Relaxed structures from a DFT study of an adatom of F on free-standing monolayer 2H-WS2

They can include metastable forms and reference structures, such as a clean host or a free molecule. Learned potentials proposed many of the starting structures, and made any amorphous part.

A slab (FS72W36, charge +2, net moment 1 μB), relaxed in r2SCAN+rVV10:
109
Lattice="19.0199 0 0 -9.5099 16.4717 0 0 0 19" pbc="T T F"
S 0.007 1.845 7.235
S 3.17 1.829 7.242
S 6.34 1.834 7.239
S 9.512 1.83 7.239
S 12.677 1.829 7.244
S 15.845 1.847 7.237
S -1.587 4.577 7.241
S 1.589 4.581 7.24
S 4.759 4.573 7.239
S 7.922 4.574 7.239
S 11.093 4.577 7.24
S 14.264 4.578 7.239
S -3.171 7.323 7.239
S 0.004 7.319 7.238
S 3.169 7.318 7.239
S 6.341 7.322 7.24
S 9.511 7.318 7.24
S 12.676 7.318 7.239
S -4.753 10.063 7.239
S -1.588 10.064 7.238
S 1.585 10.068 7.238
S 4.756 10.059 7.241
S 7.923 10.063 7.245
S 11.096 10.063 7.24
S -6.339 12.808 7.242
S -3.169 12.815 7.238
S 0.002 12.81 7.238
S 3.165 12.808 7.243
S 6.329 12.8 7.236
S 9.523 12.797 7.238
S -7.908 15.554 7.235
S -4.748 15.556 7.24
S -1.587 15.556 7.239
S 1.579 15.56 7.24
S 4.74 15.551 7.235
S 7.924 15.555 7.269
W 0.049 0.028 8.804
W 6.343 0.008 8.802
W 9.502 -0.001 8.803
W 15.799 0.03 8.805
W -1.581 2.747 8.805
W 4.752 2.743 8.803
W 7.931 2.742 8.802
W 1.588 2.757 8.805
W 11.092 2.752 8.804
W 14.258 2.753 8.806
W -3.172 5.498 8.802
W -0.003 5.49 8.802
W 3.179 5.488 8.802
W 6.341 5.496 8.803
W 9.503 5.486 8.803
W 12.683 5.488 8.803
W -1.578 8.231 8.8
W 1.586 8.242 8.801
W 4.75 8.229 8.803
W 7.93 8.229 8.805
W 11.095 8.239 8.804
W 14.257 8.231 8.802
W -6.334 10.974 8.803
W -3.17 10.989 8.801
W -0.006 10.977 8.801
W 3.174 10.973 8.804
W 6.332 10.979 8.807
W 9.514 10.971 8.807
W -7.92 13.728 8.806
W -4.756 13.723 8.803
W -1.579 13.723 8.801
W 1.581 13.733 8.803
W 4.749 13.723 8.806
W 7.926 13.666 8.806
W -6.328 16.467 8.805
W 3.164 16.465 8.806
S 7.924 15.556 10.172
S 3.173 1.832 10.368
S 6.341 1.834 10.366
S 9.51 1.83 10.367
S 12.673 1.831 10.368
S 0.009 1.853 10.375
S 15.844 1.856 10.374
S -1.587 4.581 10.366
S 1.588 4.585 10.367
S 4.759 4.574 10.366
S 7.922 4.573 10.366
S 11.093 4.578 10.366
S 14.264 4.583 10.369
S -3.17 7.325 10.364
S 0.003 7.321 10.365
S 3.168 7.318 10.365
S 6.34 7.32 10.367
S 9.512 7.316 10.367
S 12.677 7.318 10.366
S -4.75 10.063 10.364
S -1.588 10.064 10.362
S 1.583 10.067 10.365
S 4.751 10.056 10.369
S 7.923 10.058 10.369
S 11.101 10.06 10.37
S -6.336 12.806 10.367
S -3.168 12.813 10.365
S 0 12.808 10.365
S 3.162 12.806 10.365
S 6.322 12.795 10.377
S 9.53 12.793 10.375
S 4.732 15.549 10.376
S -7.901 15.552 10.375
S -4.744 15.554 10.367
S -1.587 15.555 10.365
S 1.575 15.558 10.368
F 7.922 15.557 11.765

A slab (FS72W36, charge +1), relaxed in r2SCAN+rVV10:
109
Lattice="19.0199 0 0 -9.5099 16.4717 0 0 0 19" pbc="T T F"
S 0.006 1.847 7.234
S 3.173 1.831 7.241
S 6.341 1.832 7.236
S 9.509 1.832 7.236
S 12.678 1.831 7.24
S 15.845 1.847 7.233
S -1.585 4.581 7.238
S 1.589 4.581 7.237
S 4.757 4.575 7.236
S 7.925 4.575 7.236
S 11.093 4.575 7.236
S 14.261 4.581 7.237
S -3.17 7.322 7.235
S 0.001 7.322 7.235
S 3.171 7.32 7.236
S 6.341 7.319 7.236
S 9.509 7.319 7.236
S 12.679 7.32 7.236
S -4.754 10.064 7.235
S -1.585 10.066 7.235
S 1.584 10.064 7.235
S 4.752 10.059 7.237
S 7.925 10.063 7.241
S 11.098 10.06 7.237
S -6.335 12.808 7.239
S -3.168 12.811 7.235
S -0.001 12.811 7.235
S 3.165 12.808 7.239
S 6.328 12.797 7.234
S 9.522 12.797 7.234
S -7.907 15.553 7.234
S -4.748 15.557 7.237
S -1.585 15.557 7.236
S 1.578 15.557 7.237
S 4.738 15.553 7.233
S 7.925 15.556 7.261
W 0.049 0.028 8.801
W 6.344 0.002 8.8
W 9.507 0.002 8.8
W 15.802 0.028 8.8
W 4.759 2.747 8.801
W 7.925 2.746 8.8
W 11.092 2.747 8.801
W -1.585 2.751 8.802
W 1.588 2.756 8.803
W 14.262 2.756 8.802
W -3.173 5.495 8.8
W 0.003 5.495 8.8
W 3.174 5.492 8.8
W 6.341 5.49 8.8
W 9.509 5.49 8.8
W 12.677 5.492 8.8
W -4.755 8.235 8.799
W -1.585 8.236 8.798
W 1.585 8.235 8.799
W 4.756 8.232 8.8
W 7.925 8.232 8.802
W 11.095 8.232 8.8
W -6.337 10.976 8.8
W -3.169 10.981 8.798
W 0 10.981 8.798
W 3.168 10.976 8.8
W 6.332 10.973 8.803
W 9.518 10.973 8.803
W -7.919 13.723 8.802
W -4.749 13.726 8.8
W -1.585 13.726 8.799
W 1.58 13.726 8.8
W 4.75 13.723 8.802
W 7.925 13.67 8.8
W -6.329 16.468 8.803
W 3.16 16.468 8.802
S 7.925 15.556 10.166
S 3.176 1.833 10.365
S 6.343 1.831 10.364
S 9.508 1.831 10.364
S 12.674 1.833 10.364
S 0.007 1.855 10.37
S 15.843 1.855 10.37
S -1.585 4.584 10.363
S 1.589 4.585 10.365
S 4.758 4.576 10.365
S 7.925 4.575 10.364
S 11.093 4.576 10.364
S 14.261 4.585 10.365
S -3.17 7.323 10.363
S 0 7.324 10.363
S 3.17 7.32 10.364
S 6.34 7.318 10.365
S 9.51 7.318 10.365
S 12.68 7.32 10.363
S -4.752 10.064 10.363
S -1.585 10.066 10.361
S 1.582 10.064 10.363
S 4.749 10.057 10.366
S 7.925 10.059 10.365
S 11.102 10.057 10.366
S -6.332 12.807 10.363
S -3.167 12.809 10.363
S -0.002 12.81 10.363
S 3.163 12.807 10.363
S 6.322 12.793 10.37
S 9.528 12.793 10.37
S -7.9 15.55 10.37
S 4.73 15.55 10.37
S -4.744 15.555 10.365
S -1.585 15.556 10.363
S 1.575 15.555 10.365
F 7.924 15.554 11.767

A slab (FS72W36, net moment 1 μB), relaxed in r2SCAN+rVV10:
109
Lattice="19.0199 0 0 -9.5099 16.4717 0 0 0 19" pbc="T T F"
S 0 1.83 7.089
S 3.168 1.83 7.085
S 6.339 1.831 7.081
S 9.509 1.83 7.08
S 12.68 1.83 7.081
S 15.85 1.832 7.082
S -1.583 4.574 7.086
S 1.585 4.575 7.087
S 4.754 4.576 7.084
S 7.924 4.576 7.082
S 11.095 4.576 7.08
S 14.266 4.577 7.081
S -3.168 7.32 7.082
S 0.002 7.32 7.085
S 3.171 7.321 7.086
S 6.34 7.322 7.084
S 9.509 7.322 7.082
S 12.681 7.321 7.081
S -4.753 10.065 7.081
S -1.583 10.065 7.083
S 1.587 10.065 7.085
S 4.756 10.067 7.087
S 7.924 10.068 7.085
S 11.097 10.065 7.081
S -6.338 12.811 7.082
S -3.168 12.81 7.081
S 0.002 12.81 7.083
S 3.172 12.811 7.086
S 6.34 12.812 7.089
S 9.512 12.812 7.084
S -7.924 15.555 7.083
S -4.753 15.555 7.081
S -1.584 15.556 7.081
S 1.584 15.555 7.081
S 4.754 15.555 7.082
S 7.928 15.555 7.08
W 6.341 0 8.643
W 9.51 0 8.643
W 12.676 0 8.644
W 15.845 0.003 8.641
W -1.585 2.745 8.65
W 4.755 2.745 8.646
W 7.925 2.745 8.644
W 11.094 2.746 8.643
W 14.263 2.749 8.644
W -3.17 5.491 8.646
W 0.001 5.491 8.648
W 3.171 5.49 8.648
W 6.34 5.491 8.646
W 9.51 5.491 8.644
W 12.68 5.491 8.643
W -4.754 8.236 8.644
W -1.584 8.235 8.646
W 1.586 8.236 8.648
W 4.756 8.236 8.648
W 7.925 8.236 8.646
W 11.096 8.235 8.644
W -6.337 10.98 8.644
W -3.168 10.98 8.645
W 0.001 10.981 8.646
W 3.17 10.981 8.649
W 9.514 10.979 8.645
W -7.922 13.725 8.647
W -4.752 13.725 8.644
W -1.584 13.726 8.644
W 1.585 13.726 8.646
W -6.336 16.469 8.644
W 1.584 2.745 8.65
W 6.34 10.982 8.651
W 4.755 13.727 8.65
W 7.932 13.724 8.654
W -9.505 16.467 8.653
S 0 1.833 10.215
S 3.172 1.828 10.209
S 6.341 1.83 10.207
S 9.51 1.831 10.206
S 12.678 1.832 10.206
S 15.846 1.836 10.209
S -1.586 4.577 10.21
S 1.586 4.576 10.212
S 4.756 4.574 10.209
S 7.926 4.575 10.207
S 11.095 4.576 10.206
S 14.264 4.578 10.207
S -3.17 7.321 10.208
S 0 7.321 10.211
S 3.171 7.32 10.211
S 6.342 7.32 10.21
S 9.511 7.321 10.207
S 12.68 7.321 10.206
S -4.753 10.065 10.207
S -1.584 10.066 10.208
S 1.585 10.066 10.211
S 4.755 10.065 10.212
S 7.928 10.066 10.21
S 11.099 10.064 10.207
S -6.336 12.81 10.208
S -3.168 12.811 10.207
S 0 12.811 10.208
S 3.169 12.812 10.211
S 6.337 12.81 10.216
S 9.518 12.803 10.211
S 7.948 15.544 10.18
S -7.913 15.554 10.211
S -4.751 15.555 10.207
S -1.585 15.557 10.206
S 1.582 15.557 10.208
S 4.749 15.558 10.209
F 8.549 15.197 11.92

A slab (FS72W36, charge +1), relaxed in HSE06:
109
Lattice="18.9535 0 0 -9.4768 16.4142 0 0 0 19" pbc="T T F"
S 0.007 1.84 7.246
S 6.319 1.825 7.248
S 9.475 1.825 7.248
S 15.788 1.841 7.246
S 1.583 4.566 7.249
S 4.74 4.56 7.248
S 7.897 4.559 7.247
S 11.054 4.559 7.247
S 14.211 4.566 7.248
S -3.159 7.297 7.247
S 0 7.297 7.247
S 3.159 7.295 7.248
S 6.318 7.292 7.247
S 9.476 7.292 7.247
S 12.635 7.295 7.247
S -4.737 10.029 7.247
S -1.579 10.031 7.247
S 1.578 10.03 7.247
S 4.734 10.024 7.247
S 11.06 10.023 7.247
S -3.157 12.766 7.247
S -0.002 12.766 7.247
S 6.307 12.751 7.243
S 9.49 12.75 7.244
S -7.879 15.499 7.246
S -4.731 15.502 7.249
S -1.579 15.502 7.248
S 1.572 15.503 7.248
S 4.721 15.5 7.245
S 3.162 1.826 7.253
S 12.633 1.825 7.252
S -1.58 4.564 7.251
S 7.897 10.027 7.25
S -6.313 12.764 7.25
S 3.155 12.765 7.25
S 7.897 15.502 7.285
W 0.052 0.029 8.811
W 6.321 0.002 8.807
W 9.474 0.002 8.807
W 15.744 0.03 8.81
W -1.579 2.741 8.81
W 1.583 2.748 8.81
W 4.742 2.738 8.808
W 7.897 2.736 8.807
W 11.053 2.737 8.808
W 14.212 2.748 8.809
W -3.162 5.476 8.807
W 0.002 5.476 8.807
W 3.162 5.473 8.807
W 6.318 5.471 8.807
W 9.476 5.47 8.807
W 12.632 5.473 8.807
W -4.739 8.207 8.806
W -1.58 8.208 8.806
W 1.579 8.207 8.806
W 4.738 8.203 8.807
W 7.897 8.202 8.807
W 11.056 8.203 8.806
W -6.316 10.937 8.806
W -3.159 10.942 8.806
W -0.001 10.943 8.806
W 3.156 10.938 8.806
W 6.309 10.934 8.807
W 9.486 10.933 8.808
W 7.898 13.617 8.807
W -7.892 13.675 8.809
W -4.733 13.678 8.807
W -1.579 13.678 8.807
W 1.574 13.679 8.807
W 4.735 13.676 8.807
W -6.306 16.411 8.81
W 3.148 16.411 8.809
S 7.898 15.499 10.177
S 3.165 1.828 10.367
S 6.32 1.825 10.367
S 9.475 1.825 10.366
S 12.629 1.828 10.366
S 0.01 1.853 10.373
S 15.786 1.852 10.374
S -1.58 4.568 10.365
S 1.584 4.57 10.367
S 4.741 4.561 10.367
S 7.897 4.559 10.366
S 11.054 4.561 10.366
S 14.21 4.57 10.367
S -3.159 7.298 10.366
S 0 7.299 10.366
S 3.159 7.296 10.366
S 6.318 7.292 10.366
S 9.476 7.292 10.366
S 12.635 7.295 10.365
S -4.736 10.029 10.365
S -1.58 10.031 10.364
S 1.577 10.03 10.366
S 4.732 10.022 10.366
S 7.897 10.022 10.365
S 11.063 10.021 10.366
S 6.299 12.744 10.371
S 9.497 12.743 10.372
S -6.31 12.761 10.364
S -3.156 12.765 10.366
S -0.002 12.765 10.366
S 3.153 12.763 10.363
S -7.867 15.495 10.373
S -4.727 15.501 10.367
S -1.579 15.502 10.366
S 1.569 15.501 10.367
S 4.71 15.496 10.372
F 7.899 15.495 11.757

A slab (FS72W36, net moment 1 μB), relaxed in HSE06:
109
Lattice="18.9535 0 0 -9.4768 16.4142 0 0 0 19" pbc="T T F"
S 0 1.821 7.086
S 3.157 1.824 7.08
S 6.317 1.824 7.075
S 9.477 1.823 7.074
S 12.637 1.823 7.076
S 15.796 1.825 7.079
S -1.578 4.557 7.081
S 1.579 4.558 7.081
S 4.738 4.559 7.078
S 7.897 4.56 7.075
S 11.056 4.56 7.074
S 14.216 4.56 7.076
S -3.157 7.294 7.077
S 0.002 7.293 7.079
S 3.16 7.294 7.079
S 6.318 7.295 7.078
S 9.476 7.295 7.076
S 12.637 7.295 7.075
S -4.736 10.03 7.076
S -1.577 10.029 7.077
S 1.581 10.03 7.079
S 4.74 10.031 7.081
S 7.896 10.033 7.08
S 11.058 10.03 7.076
S -6.317 12.766 7.078
S -3.157 12.765 7.076
S 0.002 12.765 7.077
S 3.162 12.766 7.081
S 6.32 12.767 7.086
S 9.478 12.767 7.081
S -7.897 15.5 7.081
S -4.737 15.501 7.076
S -1.579 15.501 7.075
S 1.579 15.501 7.076
S 4.738 15.501 7.079
S 7.901 15.5 7.084
W 6.319 -0.001 8.633
W 9.476 0 8.633
W 12.632 0 8.635
W 15.788 0.004 8.636
W -1.579 2.735 8.642
W 1.579 2.735 8.641
W 4.739 2.735 8.635
W 7.897 2.735 8.633
W 11.056 2.736 8.633
W 14.214 2.739 8.635
W -3.159 5.471 8.636
W 0.001 5.471 8.639
W 3.16 5.471 8.637
W 6.318 5.471 8.635
W 9.477 5.471 8.633
W 12.636 5.472 8.633
W -4.737 8.206 8.634
W -1.578 8.206 8.636
W 1.58 8.206 8.637
W 4.739 8.206 8.637
W 7.898 8.207 8.635
W 11.057 8.206 8.633
W -6.316 10.941 8.634
W -3.157 10.942 8.634
W 0.001 10.942 8.636
W 3.159 10.942 8.638
W 6.318 10.942 8.641
W 9.481 10.94 8.636
W -7.894 13.676 8.639
W -4.736 13.677 8.634
W -1.578 13.678 8.634
W 1.579 13.678 8.636
W 4.739 13.679 8.641
W 7.904 13.674 8.649
W -9.47 16.411 8.649
W -6.314 16.412 8.636
S 0.001 1.829 10.203
S 3.162 1.822 10.195
S 6.319 1.823 10.192
S 9.476 1.824 10.191
S 12.633 1.825 10.192
S 15.79 1.831 10.197
S -1.58 4.561 10.197
S 1.581 4.561 10.197
S 4.74 4.558 10.194
S 7.898 4.558 10.192
S 11.056 4.559 10.191
S 14.213 4.562 10.193
S -3.159 7.295 10.193
S 0 7.296 10.195
S 3.16 7.294 10.195
S 6.319 7.294 10.194
S 9.478 7.294 10.192
S 12.636 7.295 10.191
S -4.736 10.03 10.192
S -1.579 10.03 10.193
S 1.579 10.03 10.195
S 4.738 10.029 10.197
S 7.9 10.029 10.196
S 11.06 10.028 10.193
S -6.313 12.764 10.194
S -3.157 12.765 10.192
S 0 12.766 10.193
S 3.157 12.766 10.196
S 6.314 12.762 10.203
S 9.487 12.755 10.2
S -7.882 15.499 10.199
S -4.734 15.5 10.192
S -1.579 15.502 10.191
S 1.576 15.502 10.193
S 4.73 15.502 10.196
S 7.917 15.491 10.173
F 8.472 15.198 11.926

A slab (FS72W36, charge -1), relaxed in r2SCAN+rVV10:
109
Lattice="19.0199 0 0 -9.5099 16.4717 0 0 0 19" pbc="T T F"
S -0.009 1.825 7.084
S 3.17 1.824 7.085
S 6.34 1.827 7.09
S 9.511 1.827 7.091
S 12.681 1.824 7.087
S 15.859 1.825 7.087
S -1.585 4.571 7.095
S 1.58 4.578 7.085
S 4.754 4.574 7.088
S 7.926 4.574 7.09
S 11.097 4.574 7.09
S 14.271 4.577 7.087
S -3.167 7.319 7.095
S -0.002 7.32 7.094
S 3.168 7.322 7.09
S 6.339 7.321 7.09
S 9.512 7.321 7.09
S 12.683 7.321 7.091
S -4.753 10.066 7.094
S -1.585 10.066 7.096
S 1.584 10.066 7.094
S 4.753 10.067 7.09
S 7.925 10.068 7.088
S 11.098 10.067 7.09
S -6.339 12.813 7.093
S -3.169 12.81 7.095
S 0 12.811 7.095
S 3.169 12.813 7.094
S 6.336 12.814 7.086
S 9.515 12.814 7.085
S -7.928 15.558 7.093
S -4.756 15.554 7.093
S -1.584 15.554 7.094
S 1.587 15.555 7.094
S 4.759 15.558 7.094
S 7.925 15.566 7.086
W 1.575 2.739 8.638
W 4.752 2.743 8.649
W 14.274 2.739 8.641
W 3.167 5.489 8.649
W 6.34 10.984 8.649
W 9.511 10.984 8.649
W 7.925 13.737 8.639
W 3.167 -0.001 8.653
W 6.339 -0.001 8.654
W 9.511 -0.001 8.655
W 12.683 -0.001 8.655
W 15.859 0.005 8.662
W 19.011 0.005 8.661
W 7.925 2.743 8.652
W 11.098 2.743 8.65
W 17.436 2.734 8.662
W -3.167 5.487 8.655
W -0.001 5.488 8.654
W 6.339 5.49 8.65
W 9.511 5.49 8.651
W 12.684 5.489 8.651
W -4.753 8.235 8.656
W -1.585 8.235 8.658
W 1.584 8.235 8.655
W 4.754 8.236 8.652
W 7.925 8.237 8.651
W 11.097 8.236 8.653
W -6.339 10.982 8.655
W -3.169 10.981 8.658
W 0 10.981 8.658
W 3.17 10.982 8.655
W -7.926 13.729 8.653
W -4.755 13.726 8.656
W -1.585 13.726 8.657
W 1.585 13.726 8.657
W 4.756 13.729 8.654
S -0.011 1.822 10.232
S 3.158 1.832 10.21
S 6.337 1.831 10.214
S 9.513 1.83 10.215
S 12.691 1.831 10.212
S 15.861 1.823 10.232
S -1.584 4.567 10.221
S 1.581 4.563 10.21
S 4.752 4.573 10.211
S 7.925 4.575 10.213
S 11.098 4.573 10.212
S 14.269 4.564 10.212
S -3.169 7.317 10.219
S 0.001 7.317 10.218
S 3.17 7.317 10.215
S 6.34 7.32 10.213
S 9.51 7.321 10.213
S 12.681 7.318 10.216
S -4.756 10.065 10.218
S -1.585 10.065 10.221
S 1.586 10.065 10.218
S 4.758 10.068 10.215
S 7.925 10.069 10.211
S 11.093 10.068 10.215
S -6.343 12.813 10.217
S -3.17 12.812 10.22
S 0.001 12.811 10.22
S 3.173 12.813 10.218
S 6.348 12.82 10.211
S 9.503 12.82 10.21
S -7.931 15.56 10.219
S -4.758 15.558 10.217
S -1.585 15.557 10.218
S 1.588 15.558 10.218
S 4.762 15.559 10.22
S 7.926 15.569 10.231
F 17.451 0.916 11.916

A slab (FS72W36, charge -1), relaxed in r2SCAN+rVV10:
109
Lattice="19.0199 0 0 -9.5099 16.4717 0 0 0 19" pbc="T T F"
S 0.001 1.832 6.988
S 3.166 1.828 7.006
S 6.34 1.829 7.008
S 9.51 1.829 7.011
S 12.681 1.829 7.008
S 15.855 1.827 7.005
S -1.583 4.574 7.006
S 1.584 4.574 7.006
S 4.754 4.576 7.009
S 7.925 4.575 7.011
S 11.096 4.575 7.011
S 14.267 4.576 7.008
S -3.168 7.32 7.011
S 0.001 7.321 7.009
S 3.17 7.32 7.011
S 6.34 7.321 7.011
S 9.51 7.321 7.011
S 12.681 7.321 7.011
S -4.754 10.067 7.01
S -1.584 10.066 7.011
S 1.585 10.066 7.011
S 4.755 10.067 7.011
S 7.924 10.067 7.008
S 11.096 10.067 7.008
S -6.34 12.812 7.005
S -3.168 12.811 7.008
S 0.001 12.811 7.011
S 3.169 12.811 7.009
S 6.341 12.812 7.006
S 9.51 12.816 7.006
S -7.923 15.555 6.987
S -4.756 15.556 7.005
S -1.585 15.556 7.01
S 1.586 15.556 7.01
S 4.756 15.556 7.005
S 7.924 15.555 6.987
W 0 -0.001 8.555
W 6.337 -0.001 8.57
W 9.51 -0.002 8.573
W 12.684 -0.001 8.571
W -1.571 2.74 8.564
W 1.571 2.74 8.564
W 4.752 2.743 8.567
W 7.924 2.744 8.572
W 11.097 2.744 8.572
W 14.269 2.743 8.567
W -3.167 5.488 8.571
W 0 5.489 8.569
W 3.168 5.488 8.571
W 6.338 5.49 8.572
W 9.51 5.491 8.573
W 12.683 5.49 8.572
W -4.753 8.236 8.573
W -1.584 8.235 8.573
W 1.585 8.235 8.573
W 4.754 8.236 8.573
W 7.925 8.238 8.572
W 11.096 8.238 8.572
W -6.34 10.985 8.571
W -3.169 10.982 8.572
W 0 10.981 8.573
W 3.17 10.982 8.573
W 6.341 10.984 8.571
W 9.51 10.985 8.567
W -7.921 13.742 8.563
W -4.755 13.727 8.568
W -1.585 13.726 8.572
W 1.586 13.726 8.572
W 4.756 13.727 8.568
W 7.922 13.742 8.564
W -6.352 16.461 8.563
W 6.352 16.461 8.563
S 0 1.8 10.138
S 3.159 1.823 10.126
S 6.334 1.829 10.132
S 9.51 1.829 10.134
S 12.686 1.829 10.132
S 15.861 1.823 10.126
S -1.579 4.566 10.131
S 1.58 4.566 10.132
S 4.751 4.571 10.133
S 7.924 4.574 10.134
S 11.097 4.574 10.134
S 14.27 4.571 10.132
S -3.168 7.318 10.134
S 0 7.318 10.134
S 3.169 7.318 10.135
S 6.34 7.321 10.135
S 9.511 7.323 10.134
S 12.681 7.321 10.134
S -4.756 10.069 10.134
S -1.585 10.066 10.135
S 1.586 10.066 10.135
S 4.757 10.069 10.135
S 7.927 10.072 10.133
S 11.094 10.072 10.132
S -6.345 12.821 10.131
S -3.172 12.813 10.134
S 0 12.812 10.135
S 3.173 12.813 10.134
S 6.346 12.821 10.131
S 9.511 12.825 10.126
S -7.95 15.571 10.14
S -4.766 15.556 10.131
S -1.588 15.556 10.134
S 1.588 15.556 10.134
S 4.766 15.556 10.131
S 7.951 15.571 10.14
F 9.518 16.419 12.013

A slab (FS72W36, charge -1), relaxed in HSE06:
109
Lattice="18.9535 0 0 -9.4768 16.4142 0 0 0 19" pbc="T T F"
S -0.01 1.819 7.085
S 3.157 1.819 7.082
S 6.318 1.822 7.087
S 9.479 1.822 7.089
S 12.638 1.819 7.088
S 15.804 1.82 7.088
S -1.58 4.555 7.097
S 1.573 4.562 7.086
S 4.736 4.559 7.086
S 7.898 4.558 7.088
S 11.059 4.558 7.09
S 14.221 4.561 7.09
S -3.157 7.293 7.096
S -0.003 7.294 7.094
S 3.156 7.296 7.089
S 6.316 7.296 7.087
S 9.479 7.295 7.088
S 12.639 7.295 7.092
S -4.737 10.03 7.093
S -1.579 10.03 7.095
S 1.578 10.031 7.092
S 4.736 10.032 7.088
S 7.897 10.032 7.085
S 11.058 10.031 7.088
S -6.317 12.768 7.089
S -3.158 12.765 7.092
S 0 12.766 7.093
S 3.158 12.769 7.091
S 6.313 12.77 7.083
S 9.481 12.77 7.082
S -7.902 15.505 7.09
S -4.74 15.501 7.089
S -1.578 15.501 7.09
S 1.582 15.502 7.092
S 4.743 15.506 7.093
S 7.897 15.514 7.084
W 3.156 0 8.645
W 6.317 -0.001 8.646
W 9.478 -0.001 8.648
W 12.639 0 8.649
W 1.57 2.73 8.633
W 4.736 2.734 8.641
W 7.897 2.734 8.645
W 11.059 2.734 8.646
W 14.225 2.73 8.639
W 3.156 5.47 8.643
W 6.317 5.471 8.643
W 9.478 5.471 8.646
W 12.639 5.47 8.648
W 1.578 8.207 8.65
W 4.737 8.208 8.645
W 7.897 8.208 8.643
W 11.057 8.208 8.647
W -6.318 10.944 8.647
W 3.158 10.944 8.648
W 6.318 10.946 8.641
W 9.477 10.946 8.641
W -7.898 13.681 8.644
W -4.739 13.678 8.647
W -1.579 13.678 8.649
W 1.58 13.679 8.65
W 4.74 13.681 8.647
W 7.897 13.689 8.632
W 15.804 0.005 8.657
W 18.945 0.005 8.655
W 17.375 2.725 8.66
W -3.157 5.469 8.653
W -0.002 5.469 8.651
W -4.737 8.207 8.651
W -1.58 8.207 8.653
W -3.159 10.943 8.651
W 0 10.943 8.651
S -0.01 1.816 10.223
S 3.148 1.825 10.198
S 6.314 1.824 10.202
S 9.479 1.824 10.204
S 12.647 1.825 10.203
S 15.807 1.816 10.225
S 1.577 4.547 10.201
S 14.219 4.548 10.205
S -1.578 4.552 10.213
S 4.736 4.557 10.199
S 7.896 4.559 10.202
S 11.058 4.558 10.203
S -3.159 7.292 10.211
S 0.001 7.292 10.209
S 3.159 7.292 10.204
S 6.318 7.295 10.201
S 9.476 7.296 10.202
S 12.635 7.293 10.207
S -4.74 10.032 10.207
S -1.58 10.032 10.21
S 1.581 10.031 10.207
S 4.741 10.033 10.202
S 7.897 10.035 10.199
S 11.053 10.034 10.203
S -6.321 12.769 10.204
S -3.16 12.768 10.207
S 0 12.768 10.208
S 3.162 12.768 10.206
S 6.326 12.775 10.198
S 9.47 12.776 10.197
S -7.902 15.505 10.206
S -4.742 15.504 10.203
S -1.58 15.504 10.205
S 1.582 15.504 10.207
S 4.745 15.504 10.209
S 7.899 15.513 10.22
F 17.388 0.909 11.918

A slab (FS72W36, charge -2, net moment 1 μB), relaxed in r2SCAN+rVV10:
109
Lattice="19.0199 0 0 -9.5099 16.4717 0 0 0 19" pbc="T T F"
S -0.008 1.825 7.049
S 3.167 1.825 7.049
S 12.684 1.826 7.048
S 15.861 1.824 7.049
S 1.58 4.575 7.049
S 4.754 4.575 7.05
S 14.272 4.575 7.049
S 6.339 12.816 7.048
S 9.514 12.817 7.049
S 7.926 15.567 7.049
S 6.34 1.827 7.052
S 9.513 1.828 7.052
S -1.585 4.569 7.056
S 7.925 4.574 7.05
S 11.099 4.573 7.05
S -3.166 7.318 7.056
S 0 7.319 7.055
S 3.168 7.321 7.052
S 6.34 7.321 7.051
S 9.513 7.322 7.051
S 12.683 7.322 7.051
S -4.752 10.067 7.055
S -1.585 10.066 7.056
S 1.585 10.066 7.055
S 4.755 10.069 7.052
S 7.926 10.07 7.051
S 11.098 10.068 7.051
S -6.34 12.815 7.056
S -3.169 12.811 7.057
S 0.002 12.812 7.057
S 3.171 12.815 7.055
S -7.93 15.559 7.056
S -4.756 15.556 7.055
S -1.585 15.556 7.055
S 1.589 15.555 7.055
S 4.763 15.561 7.057
W 3.167 -0.001 8.614
W 6.339 0 8.613
W 9.513 -0.001 8.613
W 12.685 0.002 8.614
W 15.863 0.007 8.624
W 19.011 0.006 8.624
W 1.574 2.738 8.602
W 4.752 2.744 8.609
W 7.926 2.744 8.61
W 11.1 2.743 8.608
W 14.277 2.739 8.602
W 17.436 2.733 8.623
W -3.167 5.486 8.614
W -0.002 5.487 8.614
W 3.168 5.488 8.608
W 6.34 5.49 8.609
W 9.512 5.49 8.609
W 12.686 5.489 8.608
W -4.753 8.235 8.613
W -1.583 8.235 8.615
W 1.585 8.234 8.613
W 4.755 8.237 8.611
W 7.926 8.237 8.609
W 11.098 8.237 8.611
W -6.34 10.982 8.613
W -3.169 10.982 8.616
W 0.001 10.981 8.616
W 3.171 10.984 8.613
W 6.341 10.986 8.609
W 9.512 10.986 8.609
W -7.927 13.731 8.614
W -4.754 13.728 8.616
W -1.584 13.726 8.616
W 1.588 13.727 8.615
W 4.759 13.729 8.614
W 7.925 13.74 8.602
S -0.01 1.824 10.193
S 3.159 1.832 10.168
S 6.338 1.831 10.17
S 9.515 1.832 10.17
S 12.692 1.833 10.169
S 15.862 1.824 10.192
S -1.585 4.568 10.178
S 1.582 4.564 10.168
S 4.754 4.574 10.167
S 7.925 4.576 10.168
S 11.099 4.573 10.167
S 14.27 4.565 10.169
S -3.169 7.316 10.173
S 0.002 7.317 10.174
S 3.17 7.318 10.17
S 6.341 7.32 10.168
S 9.512 7.321 10.168
S 12.681 7.318 10.171
S -4.755 10.066 10.173
S -1.585 10.065 10.176
S 1.588 10.065 10.173
S 4.759 10.069 10.17
S 7.926 10.07 10.167
S 11.094 10.067 10.171
S -6.343 12.814 10.174
S -3.17 12.811 10.176
S 0.003 12.812 10.175
S 3.174 12.814 10.174
S 6.348 12.819 10.169
S 9.504 12.821 10.169
S -7.93 15.56 10.178
S -4.757 15.559 10.174
S -1.585 15.559 10.173
S 1.59 15.558 10.174
S 4.763 15.561 10.177
S 7.926 15.57 10.193
F 17.441 0.914 11.952
